Relaxed surfaces of InSbCd3Te3 (R3m)

Miller indices refer to the conventional cell with roughly a = 9.2 Å, c = 11.3 Å. A slab's termination, or an adsorbate's site, needn't be the most stable one. Unless it was free, the lattice is the bulk crystal's, which may come from another functional.

A (11-20) slab (9 Cd, 3 In, 3 Sb and 9 Te atoms), relaxed in r2SCAN+rVV10 with the first 8 atoms held:
24
Lattice="6.5274 0 0 0.0435 9.2156 0 0 0 25.9701" pbc="T T F"
Te 4.891 0.039 11.813
Cd 3.237 6.964 11.814
Cd 3.215 2.356 11.877
Te 4.913 4.647 11.877
Cd 6.513 0.084 14.157
Sb 1.689 2.238 14.157
In 0.103 4.492 14.157
Te 1.614 6.919 14.157
Te 5.015 4.611 6.974
Te 5.111 0.04 7.121
Cd 3.724 2.342 7.832
Cd 3.709 6.936 7.791
Cd 6.405 4.713 9.409
In 0.121 9.114 9.511
Te 1.545 2.347 9.556
Sb 1.652 6.828 9.567
Te 4.865 4.664 16.392
Te 4.85 9.214 16.426
Cd 3.148 2.365 16.514
Cd 3.076 6.92 16.667
Cd 0.469 4.777 18.217
In 0.516 9.073 18.181
Te 1.648 2.291 18.916
Sb 1.876 6.92 19.197

A (11-20) slab (9 Cd, 3 In, 3 Sb and 9 Te atoms), relaxed in r2SCAN+rVV10:
24
Lattice="6.5274 0 0 0.0435 9.2156 0 0 0 28.1868" pbc="T T F"
Te 5.197 0.249 7.002
Cd 3.342 7.887 7.911
Te 1.803 2.1 9.238
Sb 1.446 6.8 9.457
In 6.493 9.191 9.451
Cd 0.361 4.302 9.949
Cd 3.112 6.923 11.665
Cd 3.084 2.204 11.75
Te 4.811 4.55 11.803
Te 4.871 9.159 11.802
Sb 1.627 2.178 14.093
In 6.51 4.393 14.093
Te 1.591 6.774 14.093
Cd 0.045 9.174 14.093
Cd 3.084 2.204 16.437
Te 4.811 4.55 16.384
Te 4.871 9.159 16.384
Cd 3.112 6.923 16.521
Cd 0.361 4.302 18.238
Sb 1.446 6.8 18.73
In 6.493 9.191 18.736
Te 1.803 2.1 18.949
Cd 3.342 7.887 20.276
Te 5.197 0.249 21.185

A (01-12) slab (9 Cd, 3 In, 3 Sb and 9 Te atoms), relaxed in r2SCAN+rVV10 with the first 8 atoms held:
24
Lattice="6.5274 0 0 0 9.2465 0 0 0 26.0488" pbc="T T F"
Sb 1.689 4.623 11.798
Te 1.593 0 11.87
Cd 3.215 2.343 11.916
Cd 3.215 6.903 11.916
In 0.103 4.623 14.052
Te 4.913 2.344 14.206
Te 4.913 6.903 14.206
Cd 0.007 0 14.251
Sb 1.387 0 6.911
Te 1.609 4.623 7.145
Cd 2.757 2.183 7.857
Cd 2.757 7.063 7.857
In 0.086 0 9.336
Cd 0.108 4.623 9.477
Te 4.94 2.298 9.674
Te 4.94 6.949 9.674
Sb 1.774 0 16.396
Te 1.679 4.623 16.497
Cd 3.317 2.286 16.564
Cd 3.317 6.96 16.564
In 6.233 0 18.156
Cd 6.071 4.623 18.24
Te 4.807 2.265 19.027
Te 4.807 6.981 19.027

A (10-11) slab (6 Cd, 2 In, 2 Sb and 6 Te atoms), relaxed in r2SCAN+rVV10 with the first 6 atoms held:
16
Lattice="6.5274 0 0 -0.0218 6.5274 0 0 0 27.4346" pbc="T T F"
Te 4.891 1.587 12.031
Te 1.571 4.896 12.031
Cd 6.513 3.215 13.717
Cd 3.194 6.524 13.717
Sb 1.689 1.694 15.243
Te 4.891 4.907 15.34
Sb 1.853 1.361 8.492
Cd 6.498 3.253 8.516
Te 4.64 5.154 8.862
In 0.111 0.117 10.293
Cd 3.105 3.125 10.289
In 0.099 0.086 16.809
Cd 3.231 3.218 16.954
Cd 3.283 0.03 18.608
Te 5.2 1.838 18.641
Te 1.344 4.747 18.63

A (13-41) slab (15 Cd, 5 In, 5 Sb and 15 Te atoms), relaxed in r2SCAN+rVV10 with the first 16 atoms held:
40
Lattice="9.2157 0 0 4.5462 13.8491 0 0 0 24.7953" pbc="T T F"
In 0.115 0.077 10.535
Cd 9.07 13.835 10.503
Te 6.897 1.491 11.036
Sb 2.362 1.582 11.068
Cd 6.813 9.956 11.548
Cd 11.421 9.935 11.607
Te 4.515 11.545 12.111
Te 9.123 11.524 12.171
Cd 4.493 6.139 12.682
In 9.3 6.23 12.714
Te 6.867 7.644 13.215
Sb 11.546 7.735 13.247
Cd 2.236 2.259 13.727
Cd 6.844 2.238 13.786
Te 4.546 3.828 14.35
Te 9.154 3.849 14.29
In 4.46 7.521 7.325
Te 9.11 13.423 7.689
Te 4.466 13.445 7.778
Cd 6.849 11.869 8.034
Cd 11.367 11.903 8.051
Te 11.49 9.24 8.805
Sb 6.312 9.333 8.886
Cd 8.866 8.431 8.992
Te 4.581 5.593 9.821
Te 9.152 5.588 9.864
Cd 2.29 4.045 9.981
Cd 6.833 4.034 9.998
Sb 12.259 13.34 14.447
In 9.629 12.21 14.893
Te 2.968 0.168 15.597
Cd 5.422 12.219 15.56
Cd 11.635 8.61 15.924
Cd 7.095 8.404 16.118
In 4.91 5.44 16.696
Cd 9.243 5.36 16.686
Te 9.344 10.1 16.662
Te 4.798 9.896 16.773
Te 2.469 6.281 17.667
Sb 7.102 6.311 18.052
